Relaxed structures from a DFT study of B substituting for Si at the Σ9 (221)[1-10] symmetric tilt grain boundary in fluorite CoSi2

They can include metastable forms and reference structures, such as a clean host or a free molecule. Learned potentials proposed many of the starting structures, and made any amorphous part.

A periodic cell (BCo84Si167), relaxed in r2SCAN with the first 42 atoms held:
252
Lattice="11.276 0 0 0 11.276 0 0 0 24.9794" pbc="T T T"
Si 0.94 6.16 0.242
Si 4.698 6.16 0.242
Si 8.457 6.16 0.242
Co 2.819 4.987 0.597
Co 6.578 4.987 0.597
Co 10.336 4.987 0.597
Si 0.94 3.656 0.816
Si 4.698 3.656 0.816
Si 8.457 3.656 0.816
Si 2.819 9.243 1.074
Si 6.578 9.243 1.074
Si 10.336 9.243 1.074
Co 0.94 8.095 1.354
Co 4.698 8.095 1.354
Co 8.457 8.095 1.354
Si 2.819 6.859 1.876
Si 6.578 6.859 1.876
Si 10.336 6.859 1.876
Si 0.94 1.265 1.994
Si 4.698 1.265 1.994
Si 8.457 1.265 1.994
Si 0.94 6.903 22.986
Si 4.698 6.903 22.986
Si 8.457 6.903 22.986
Si 2.819 1.221 23.104
Si 6.578 1.221 23.104
Si 10.336 1.221 23.104
Co 0.94 2.457 23.626
Co 4.698 2.457 23.626
Co 8.457 2.457 23.626
Si 2.819 3.605 23.905
Si 6.578 3.605 23.905
Si 10.336 3.605 23.905
Si 0.94 9.294 24.164
Si 4.698 9.294 24.164
Si 8.457 9.294 24.164
Co 2.819 10.625 24.382
Co 6.578 10.625 24.382
Co 10.336 10.625 24.382
Si 0.94 0.522 24.738
Si 4.698 0.522 24.738
Si 8.457 0.522 24.738
Co 2.825 -0.001 2.108
Co 6.585 -0.001 2.108
Co 10.344 0 2.105
Si 2.842 4.374 2.749
Si 6.599 4.375 2.748
Si 10.357 4.377 2.748
Si 0.954 9.979 2.723
Si 4.713 9.979 2.72
Si 8.473 9.979 2.724
Co 0.96 3.129 3.116
Co 4.721 3.126 3.119
Co 8.478 3.128 3.115
Si 2.839 1.861 3.583
Si 6.601 1.858 3.587
Si 10.357 1.86 3.585
Si 0.97 7.49 3.617
Si 4.728 7.49 3.615
Si 8.487 7.491 3.617
Co 2.852 6.256 4.075
Co 6.61 6.256 4.074
Co 10.369 6.258 4.075
Si 2.857 10.649 4.416
Si 6.62 10.647 4.416
Si 10.376 10.65 4.416
Si 0.975 4.992 4.508
Si 4.734 4.99 4.506
Si 8.492 4.991 4.504
Co 0.982 9.399 4.891
Co 4.742 9.4 4.886
Co 8.502 9.4 4.893
Si 0.994 2.511 5.365
Si 4.76 2.5 5.367
Si 8.517 2.504 5.362
Si 2.868 8.139 5.39
Si 6.627 8.138 5.391
Si 10.385 8.136 5.398
Co 2.874 1.239 5.773
Co 6.65 1.229 5.781
Co 10.396 1.237 5.777
Si 1 11.256 6.248
Si 4.76 11.265 6.226
Si 2.89 5.615 6.27
Si 6.645 5.609 6.269
Si 10.402 5.615 6.269
Si 8.531 11.246 6.266
Co 1.01 4.368 6.737
Co 4.77 4.357 6.732
Co 8.53 4.356 6.728
Si 2.891 3.094 7.138
Si 6.655 3.089 7.141
Si 10.413 3.089 7.143
Si 1.016 8.74 7.103
Si 4.78 8.747 7.103
Si 8.537 8.736 7.105
Co 2.904 7.485 7.607
Co 6.657 7.478 7.604
Co 10.415 7.476 7.615
Si 2.905 0.611 8.001
Si 6.707 0.594 8.008
Si 10.442 0.608 8.003
Si 1.034 6.236 8.083
Si 4.781 6.228 8.086
Si 8.537 6.221 8.074
Co 4.807 10.639 8.418
Co 1.033 10.605 8.452
Co 8.604 10.584 8.481
Si 4.807 3.735 8.923
Si 8.572 3.729 8.917
Si 1.044 3.761 8.93
Si 2.94 9.402 8.862
Si 6.682 9.391 8.869
Si 10.48 9.331 8.952
Co 2.907 2.486 9.387
Co 6.696 2.467 9.384
Co 10.451 2.474 9.396
Si 1.044 1.206 9.77
Si 4.799 1.238 9.751
Si 8.573 1.211 9.78
Si 10.45 6.85 9.755
Si 2.9 6.926 9.785
Si 6.689 6.883 9.768
Co 4.804 5.601 10.398
Co 8.571 5.589 10.378
Co 1.061 5.68 10.437
Si 2.926 4.349 10.51
Si 6.694 4.335 10.513
Si 10.475 4.339 10.523
Si 1.077 9.917 10.636
Si 4.841 10.036 10.615
Si 8.667 9.943 10.661
Co 2.965 8.786 11.108
Co 6.735 8.783 11.104
B 1.347 7.648 11.295
Co 10.689 8.491 11.315
Si 8.591 7.606 11.411
Si 4.844 7.651 11.378
Si 6.723 1.903 11.647
Si 2.895 1.927 11.653
Si 10.447 1.896 11.659
Co 8.631 0.535 11.924
Co 1.062 0.553 11.91
Co 4.836 0.641 11.91
Si 3 10.704 12.244
Si 6.713 10.702 12.246
Si 10.521 10.586 12.265
Si 6.382 5.135 12.698
Si 2.592 5.231 12.65
Si 10.169 5.153 12.688
Co 0.717 6.546 12.831
Co 4.532 6.334 13.086
Co 8.286 6.277 13.101
Si 2.679 7.7 13.224
Si 6.469 7.629 13.33
Si 10.139 7.614 13.444
Si 0.88 2.025 13.53
Si 8.409 2.014 13.535
Si 4.587 2.06 13.547
Co 6.503 3.169 13.786
Co 10.284 3.204 13.785
Co 2.709 3.265 13.764
Si 0.828 4.536 14.243
Si 4.614 4.439 14.331
Si 8.37 4.401 14.345
Si 2.713 10.058 14.487
Si 6.474 10.054 14.492
Si 10.229 10.069 14.527
Co 0.851 0.027 14.634
Co 4.59 0.037 14.6
Co 8.356 0.032 14.65
Si 0.825 6.953 15.121
Si 6.49 1.317 15.199
Si 10.259 1.328 15.192
Si 2.728 1.351 15.178
Si 4.613 6.922 15.232
Si 8.352 6.91 15.249
Co 2.715 8.154 15.556
Co 6.482 8.169 15.608
Co 10.224 8.175 15.642
Si 2.735 3.811 16.052
Si 6.501 3.786 16.069
Si 10.269 3.799 16.058
Si 0.843 9.423 16.072
Si 4.594 9.43 16.053
Si 8.349 9.434 16.089
Co 4.625 5.025 16.53
Co 8.386 5.013 16.541
Co 0.862 5.064 16.463
Si 0.875 0.648 16.908
Si 4.624 0.642 16.897
Si 8.39 0.646 16.919
Si 2.746 6.297 16.96
Si 6.504 6.286 16.986
Si 10.26 6.292 16.985
Co 2.752 1.912 17.352
Co 6.505 1.892 17.37
Co 10.275 1.905 17.364
Si 0.877 3.183 17.839
Si 2.753 8.766 17.824
Si 8.392 3.143 17.872
Si 4.635 3.154 17.867
Si 6.514 8.772 17.854
Si 10.274 8.777 17.872
Co 4.629 10.036 18.244
Co 0.886 10.041 18.257
Co 8.393 10.043 18.274
Si 2.761 0.032 18.696
Si 6.51 0.018 18.705
Si 10.282 0.024 18.702
Si 0.89 5.653 18.704
Si 4.649 5.652 18.736
Si 8.409 5.652 18.744
Co 2.769 6.907 19.192
Co 6.53 6.907 19.21
Co 10.292 6.903 19.213
Si 2.779 2.531 19.577
Si 6.536 2.526 19.587
Si 10.3 2.532 19.583
Si 0.895 8.176 19.616
Si 4.647 8.176 19.614
Si 8.411 8.174 19.623
Co 0.906 3.796 20.073
Co 4.663 3.789 20.088
Co 8.419 3.785 20.091
Si 4.665 10.649 20.472
Si 0.911 10.652 20.481
Si 8.427 10.652 20.49
Si 2.786 5.04 20.555
Si 6.544 5.036 20.564
Si 10.303 5.034 20.562
Co 2.79 0.644 20.9
Co 6.545 0.638 20.905
Co 10.31 0.644 20.902
Si 0.914 1.88 21.354
Si 4.669 1.874 21.36
Si 8.429 1.871 21.361
Si 2.801 7.511 21.392
Si 6.561 7.513 21.402
Si 10.321 7.511 21.404
Co 0.923 8.777 21.867
Co 4.679 8.776 21.865
Co 8.44 8.776 21.871
Si 2.799 10.03 22.226
Si 6.555 10.026 22.229
Si 10.317 10.03 22.227
Si 0.928 4.348 22.252
Si 4.685 4.348 22.259
Si 8.445 4.348 22.26
Co 2.813 5.641 22.869
Co 6.573 5.642 22.877
Co 10.332 5.64 22.875

A periodic cell (BCo84Si167), relaxed in r2SCAN with the first 42 atoms held:
252
Lattice="11.276 0 0 0 11.276 0 0 0 24.9794" pbc="T T T"
Si 0.94 6.16 0.242
Si 4.698 6.16 0.242
Si 8.457 6.16 0.242
Co 2.819 4.987 0.597
Co 6.578 4.987 0.597
Co 10.336 4.987 0.597
Si 0.94 3.656 0.816
Si 4.698 3.656 0.816
Si 8.457 3.656 0.816
Si 2.819 9.243 1.074
Si 6.578 9.243 1.074
Si 10.336 9.243 1.074
Co 0.94 8.095 1.354
Co 4.698 8.095 1.354
Co 8.457 8.095 1.354
Si 2.819 6.859 1.876
Si 6.578 6.859 1.876
Si 10.336 6.859 1.876
Si 0.94 1.265 1.994
Si 4.698 1.265 1.994
Si 8.457 1.265 1.994
Si 0.94 6.903 22.986
Si 4.698 6.903 22.986
Si 8.457 6.903 22.986
Si 2.819 1.221 23.104
Si 6.578 1.221 23.104
Si 10.336 1.221 23.104
Co 0.94 2.457 23.626
Co 4.698 2.457 23.626
Co 8.457 2.457 23.626
Si 2.819 3.605 23.905
Si 6.578 3.605 23.905
Si 10.336 3.605 23.905
Si 0.94 9.294 24.164
Si 4.698 9.294 24.164
Si 8.457 9.294 24.164
Co 2.819 10.625 24.382
Co 6.578 10.625 24.382
Co 10.336 10.625 24.382
Si 0.94 0.522 24.738
Si 4.698 0.522 24.738
Si 8.457 0.522 24.738
Co 2.82 0.002 2.103
Co 6.58 0.001 2.111
Co 10.336 0.001 2.11
Si 0.939 9.984 2.716
Si 4.701 9.984 2.716
Si 8.458 9.98 2.726
Si 2.819 4.384 2.751
Si 6.578 4.386 2.75
Si 10.336 4.386 2.751
Co 0.939 3.136 3.114
Co 4.7 3.136 3.113
Co 8.458 3.136 3.111
Si 2.82 1.871 3.574
Si 6.58 1.871 3.579
Si 10.336 1.871 3.579
Si 0.939 7.502 3.616
Si 4.701 7.502 3.616
Si 8.458 7.501 3.619
Co 2.82 6.269 4.074
Co 6.578 6.269 4.076
Co 10.338 6.269 4.076
Si 2.822 10.662 4.41
Si 6.584 10.665 4.42
Si 10.336 10.665 4.42
Si 0.942 5.004 4.505
Si 4.699 5.004 4.504
Si 8.459 5.006 4.501
Co 0.941 9.416 4.883
Co 4.704 9.416 4.883
Co 8.461 9.409 4.901
Si 0.943 2.529 5.363
Si 4.705 2.528 5.362
Si 8.462 2.53 5.364
Si 2.823 8.159 5.381
Si 6.58 8.151 5.4
Si 10.342 8.151 5.401
Co 2.824 1.256 5.76
Co 6.586 1.264 5.773
Co 10.338 1.264 5.773
Si 0.942 0.008 6.221
Si 4.708 0.008 6.221
Si 8.463 0.006 6.237
Si 2.825 5.647 6.269
Si 6.581 5.639 6.272
Si 10.345 5.639 6.273
Co 0.951 4.385 6.734
Co 4.7 4.385 6.733
Co 8.463 4.386 6.726
Si 2.825 3.113 7.112
Si 6.58 3.125 7.141
Si 10.347 3.125 7.141
Si 0.947 8.777 7.098
Si 4.707 8.776 7.098
Si 8.465 8.76 7.125
Co 2.827 7.529 7.598
Co 6.568 7.5 7.622
Co 10.363 7.5 7.624
Si 2.83 0.641 7.989
Si 6.592 0.654 8.004
Si 10.343 0.654 8.004
Si 0.971 6.251 8.082
Si 4.684 6.252 8.081
Si 8.466 6.267 8.067
Co 0.941 10.656 8.417
Co 4.719 10.655 8.416
Co 8.468 10.658 8.441
Si 1.014 3.798 8.948
Si 4.646 3.798 8.947
Si 8.467 3.779 8.921
Si 2.83 9.443 8.876
Si 6.59 9.415 8.891
Si 10.347 9.415 8.892
Co 2.83 2.524 9.365
Co 6.575 2.54 9.393
Co 10.361 2.541 9.393
Si 0.959 1.274 9.721
Si 4.702 1.273 9.721
Si 8.469 1.285 9.75
Si 6.542 6.909 9.789
Si 10.395 6.909 9.791
Si 2.83 6.994 9.753
B 2.832 4.27 10.244
Co 8.468 5.659 10.328
Co 1.134 5.576 10.43
Co 4.527 5.577 10.427
Si 6.545 4.431 10.497
Si 10.391 4.431 10.498
Si 8.47 10.027 10.635
Si 0.951 10.071 10.619
Si 4.713 10.071 10.619
Co 2.833 8.863 11.143
Co 6.566 8.786 11.158
Co 10.376 8.786 11.159
Si 0.986 7.65 11.433
Si 4.679 7.65 11.431
Si 8.471 7.657 11.418
Si 6.605 2 11.687
Si 10.334 2 11.687
Si 2.832 2.108 11.655
Co 8.47 0.64 11.887
Co 0.96 0.696 11.87
Co 4.704 0.695 11.87
Si 2.835 4.987 12.21
Si 2.832 10.811 12.243
Si 6.57 10.761 12.231
Si 10.37 10.762 12.231
Si 6.581 5.065 12.754
Si 10.369 5.066 12.754
Co 1.04 6.19 13.05
Co 4.63 6.19 13.046
Co 8.474 6.248 13.074
Si 6.553 7.542 13.298
Si 10.391 7.543 13.299
Si 2.835 7.614 13.291
Si 8.473 2.007 13.573
Si 0.975 2.051 13.557
Si 4.695 2.05 13.558
Co 2.834 3.284 13.773
Co 6.597 3.148 13.886
Co 10.347 3.148 13.886
Si 0.93 4.391 14.393
Si 4.736 4.392 14.392
Si 8.471 4.388 14.373
Si 2.833 9.98 14.448
Si 6.577 9.998 14.457
Si 10.366 9.999 14.457
Co 0.975 0.005 14.569
Co 4.691 0.005 14.571
Co 8.47 11.244 14.595
Si 2.832 1.326 15.177
Si 6.588 1.262 15.213
Si 10.351 1.262 15.213
Si 0.961 6.866 15.203
Si 4.705 6.865 15.201
Si 8.471 6.881 15.22
Co 2.832 8.123 15.585
Co 6.577 8.121 15.568
Co 10.363 8.122 15.569
Si 0.958 9.4 16.045
Si 4.705 9.4 16.045
Si 8.469 9.378 16.046
Si 2.832 3.783 16.09
Si 6.592 3.767 16.124
Si 10.347 3.767 16.124
Co 0.95 5.007 16.573
Co 4.712 5.007 16.573
Co 8.469 5.008 16.563
Si 0.957 0.606 16.889
Si 4.703 0.606 16.889
Si 8.468 0.596 16.898
Si 2.83 6.269 16.99
Si 6.586 6.272 16.986
Si 10.349 6.272 16.986
Co 6.586 1.847 17.379
Co 10.347 1.847 17.378
Co 2.829 1.866 17.352
Si 2.828 8.743 17.834
Si 6.584 8.739 17.824
Si 10.348 8.739 17.824
Si 0.948 3.115 17.878
Si 4.708 3.115 17.878
Si 8.466 3.112 17.878
Co 0.949 10.011 18.239
Co 4.705 10.011 18.238
Co 8.465 9.998 18.241
Si 2.826 11.273 18.7
Si 6.586 11.255 18.711
Si 10.341 11.255 18.711
Si 0.948 5.642 18.762
Si 4.705 5.642 18.762
Si 8.465 5.64 18.757
Co 2.826 6.895 19.214
Co 6.584 6.894 19.212
Co 10.343 6.894 19.212
Si 2.825 2.508 19.579
Si 6.584 2.507 19.591
Si 10.341 2.507 19.591
Si 0.945 8.163 19.617
Si 4.704 8.162 19.617
Si 8.462 8.157 19.621
Co 0.944 3.769 20.093
Co 4.704 3.769 20.093
Co 8.462 3.77 20.093
Si 0.944 10.636 20.468
Si 4.702 10.636 20.467
Si 8.461 10.633 20.468
Si 2.823 5.019 20.565
Si 6.582 5.022 20.566
Si 10.34 5.022 20.566
Co 2.822 0.626 20.899
Co 6.581 0.622 20.905
Co 10.339 0.622 20.905
Si 0.941 1.856 21.363
Si 4.7 1.856 21.363
Si 8.459 1.855 21.363
Si 2.821 7.508 21.402
Si 6.58 7.507 21.401
Si 10.339 7.507 21.401
Co 0.942 8.773 21.866
Co 4.699 8.773 21.866
Co 8.458 8.772 21.868
Si 2.82 10.022 22.23
Si 6.578 10.018 22.232
Si 10.337 10.018 22.232
Si 0.942 4.342 22.26
Si 4.7 4.342 22.261
Si 8.459 4.343 22.261
Co 2.82 5.639 22.87
Co 6.578 5.639 22.873
Co 10.338 5.639 22.873

A periodic cell (BCo84Si167), relaxed in r2SCAN with the first 42 atoms held:
252
Lattice="11.276 0 0 0 11.276 0 0 0 24.9794" pbc="T T T"
Si 0.94 6.16 0.242
Si 4.698 6.16 0.242
Si 8.457 6.16 0.242
Co 2.819 4.987 0.597
Co 6.578 4.987 0.597
Co 10.336 4.987 0.597
Si 0.94 3.656 0.816
Si 4.698 3.656 0.816
Si 8.457 3.656 0.816
Si 2.819 9.243 1.074
Si 6.578 9.243 1.074
Si 10.336 9.243 1.074
Co 0.94 8.095 1.354
Co 4.698 8.095 1.354
Co 8.457 8.095 1.354
Si 2.819 6.859 1.876
Si 6.578 6.859 1.876
Si 10.336 6.859 1.876
Si 0.94 1.265 1.994
Si 4.698 1.265 1.994
Si 8.457 1.265 1.994
Si 0.94 6.903 22.986
Si 4.698 6.903 22.986
Si 8.457 6.903 22.986
Si 2.819 1.221 23.104
Si 6.578 1.221 23.104
Si 10.336 1.221 23.104
Co 0.94 2.457 23.626
Co 4.698 2.457 23.626
Co 8.457 2.457 23.626
Si 2.819 3.605 23.905
Si 6.578 3.605 23.905
Si 10.336 3.605 23.905
Si 0.94 9.294 24.164
Si 4.698 9.294 24.164
Si 8.457 9.294 24.164
Co 2.819 10.625 24.382
Co 6.578 10.625 24.382
Co 10.336 10.625 24.382
Si 0.94 0.522 24.738
Si 4.698 0.522 24.738
Si 8.457 0.522 24.738
Co 2.822 0.003 2.105
Co 6.579 0.002 2.105
Co 10.339 0.002 2.106
Si 0.946 9.982 2.717
Si 4.703 9.981 2.722
Si 8.461 9.983 2.718
Si 2.827 4.39 2.755
Si 6.584 4.384 2.751
Si 10.343 4.381 2.75
Co 0.948 3.135 3.113
Co 4.704 3.136 3.116
Co 8.462 3.134 3.113
Si 2.827 1.872 3.58
Si 6.583 1.87 3.58
Si 10.345 1.871 3.579
Si 0.951 7.5 3.617
Si 4.711 7.502 3.621
Si 8.468 7.498 3.617
Co 2.833 6.273 4.089
Co 6.592 6.264 4.08
Co 10.35 6.263 4.074
Si 2.835 10.664 4.416
Si 6.591 10.665 4.417
Si 10.352 10.665 4.416
Si 0.957 5.002 4.51
Si 4.711 5.003 4.513
Si 8.473 4.997 4.511
Co 0.958 9.413 4.883
Co 4.715 9.416 4.893
Co 8.472 9.415 4.886
Si 0.965 2.527 5.364
Si 4.717 2.531 5.368
Si 8.478 2.521 5.363
Si 2.84 8.154 5.412
Si 6.594 8.152 5.39
Si 10.354 8.153 5.38
Co 2.843 1.259 5.773
Co 6.594 1.26 5.772
Co 10.359 1.262 5.772
Si 0.963 0.005 6.226
Si 4.72 0.003 6.245
Si 8.479 0.007 6.223
Si 6.612 5.626 6.28
Si 10.371 5.622 6.268
Si 2.848 5.662 6.297
Co 0.979 4.378 6.738
Co 4.721 4.384 6.744
Co 8.503 4.364 6.741
Si 6.61 3.12 7.134
Si 0.961 8.768 7.092
Si 4.734 8.781 7.111
Si 8.479 8.763 7.1
Si 2.853 3.106 7.162
Si 10.386 3.101 7.173
Co 6.604 7.504 7.607
Co 10.367 7.498 7.589
Co 2.852 7.549 7.658
Si 2.844 0.63 7.997
Si 6.606 0.644 7.999
Si 10.373 0.633 7.995
Si 8.489 6.25 8.071
Si 0.981 6.259 8.07
Si 4.722 6.265 8.083
Co 0.961 10.642 8.418
Co 8.482 10.656 8.42
Co 4.723 10.652 8.459
Si 10.339 9.399 8.845
Si 8.551 3.744 8.934
Si 1.014 3.762 8.93
Si 4.737 3.779 8.94
Si 2.855 9.444 8.942
Si 6.61 9.416 8.881
Co 2.87 2.463 9.434
Co 6.644 2.532 9.38
Co 10.467 2.457 9.456
Si 8.517 1.261 9.746
Si 4.788 1.273 9.755
Si 6.612 6.931 9.776
Si 10.38 6.902 9.755
Si 2.848 7.003 9.827
Si 1.05 1.169 9.882
Co 8.514 5.627 10.353
Co 1.024 5.662 10.36
Co 4.703 5.699 10.395
Si 2.869 4.354 10.508
Si 6.608 4.417 10.494
Si 10.419 4.387 10.503
Si 0.889 9.969 10.516
Si 8.493 10.03 10.613
Si 4.718 10.095 10.675
Co 6.577 8.813 11.136
Co 10.345 8.769 11.102
Si 8.456 7.646 11.413
Si 0.977 7.663 11.447
Co 2.764 9.102 11.439
Si 4.643 7.744 11.469
Si 2.918 1.821 11.697
Si 10.526 1.842 11.685
Si 6.725 2.001 11.67
Co 8.605 0.635 11.89
Co 4.887 0.678 11.902
Co 1.31 0.204 12.07
B 3.276 10.914 12.128
Si 10.426 10.671 12.273
Si 6.729 10.756 12.259
Si 2.81 5.087 12.724
Si 6.544 5.095 12.744
Si 10.308 5.074 12.737
Co 0.922 6.236 13.075
Co 4.67 6.285 13.079
Co 8.442 6.257 13.084
Si 2.784 7.588 13.329
Si 6.567 7.593 13.304
Si 10.328 7.586 13.296
Si 0.984 1.905 13.512
Si 4.717 2.029 13.576
Si 8.444 2.012 13.565
Co 2.81 3.126 13.804
Co 10.386 3.087 13.778
Co 6.585 3.177 13.88
Si 2.726 10.05 14.014
Si 0.944 4.365 14.347
Si 4.681 4.404 14.353
Si 8.489 4.375 14.352
Si 6.543 9.995 14.472
Si 10.299 9.995 14.51
Co 4.663 11.248 14.552
Co 8.422 11.255 14.582
Co 0.887 11.236 14.669
Si 2.799 1.228 15.194
Si 6.554 1.269 15.203
Si 10.318 1.266 15.213
Si 0.928 6.894 15.209
Si 4.664 6.915 15.218
Si 8.434 6.878 15.227
Co 2.785 8.225 15.52
Co 6.557 8.13 15.597
Co 10.312 8.114 15.595
Si 4.648 9.421 16.023
Si 2.812 3.756 16.073
Si 6.558 3.78 16.112
Si 10.343 3.757 16.07
Si 0.921 9.397 16.073
Si 8.429 9.39 16.064
Co 0.942 5.009 16.534
Co 4.669 5.026 16.543
Co 8.458 4.99 16.542
Si 0.926 0.605 16.916
Si 4.679 0.6 16.872
Si 8.44 0.608 16.896
Si 2.799 6.31 16.945
Si 6.57 6.261 16.98
Si 10.33 6.257 16.984
Co 2.812 1.86 17.361
Co 6.556 1.857 17.369
Co 10.317 1.868 17.372
Si 6.558 8.747 17.833
Si 10.326 8.743 17.838
Si 2.803 8.766 17.806
Si 0.93 3.125 17.862
Si 4.684 3.131 17.864
Si 8.44 3.116 17.874
Co 4.687 10.017 18.238
Co 8.443 10.012 18.248
Co 0.922 10.011 18.27
Si 0.934 5.635 18.739
Si 4.686 5.642 18.745
Si 8.45 5.635 18.741
Si 2.807 11.266 18.702
Si 6.564 11.266 18.708
Si 10.321 11.27 18.708
Co 2.808 6.905 19.182
Co 6.569 6.89 19.205
Co 10.329 6.887 19.209
Si 2.812 2.513 19.58
Si 6.566 2.51 19.584
Si 10.328 2.512 19.586
Si 0.927 8.158 19.621
Si 4.689 8.163 19.609
Si 8.448 8.158 19.616
Co 0.933 3.77 20.084
Co 4.69 3.775 20.086
Co 8.446 3.771 20.089
Si 2.811 5.03 20.549
Si 0.931 10.64 20.483
Si 4.69 10.638 20.468
Si 8.449 10.637 20.473
Si 6.569 5.023 20.562
Si 10.328 5.019 20.561
Co 2.813 0.629 20.901
Co 6.569 0.626 20.904
Co 10.328 0.629 20.905
Si 0.933 1.86 21.362
Si 4.691 1.862 21.36
Si 8.448 1.859 21.362
Si 2.815 7.506 21.387
Si 6.574 7.505 21.396
Si 10.334 7.505 21.398
Co 0.937 8.771 21.868
Co 4.693 8.771 21.861
Co 8.453 8.771 21.866
Si 2.815 10.019 22.23
Si 6.572 10.018 22.23
Si 10.331 10.019 22.23
Si 0.938 4.343 22.254
Si 4.695 4.343 22.256
Si 8.454 4.343 22.258
Co 2.818 5.638 22.861
Co 6.576 5.639 22.872
Co 10.336 5.638 22.871
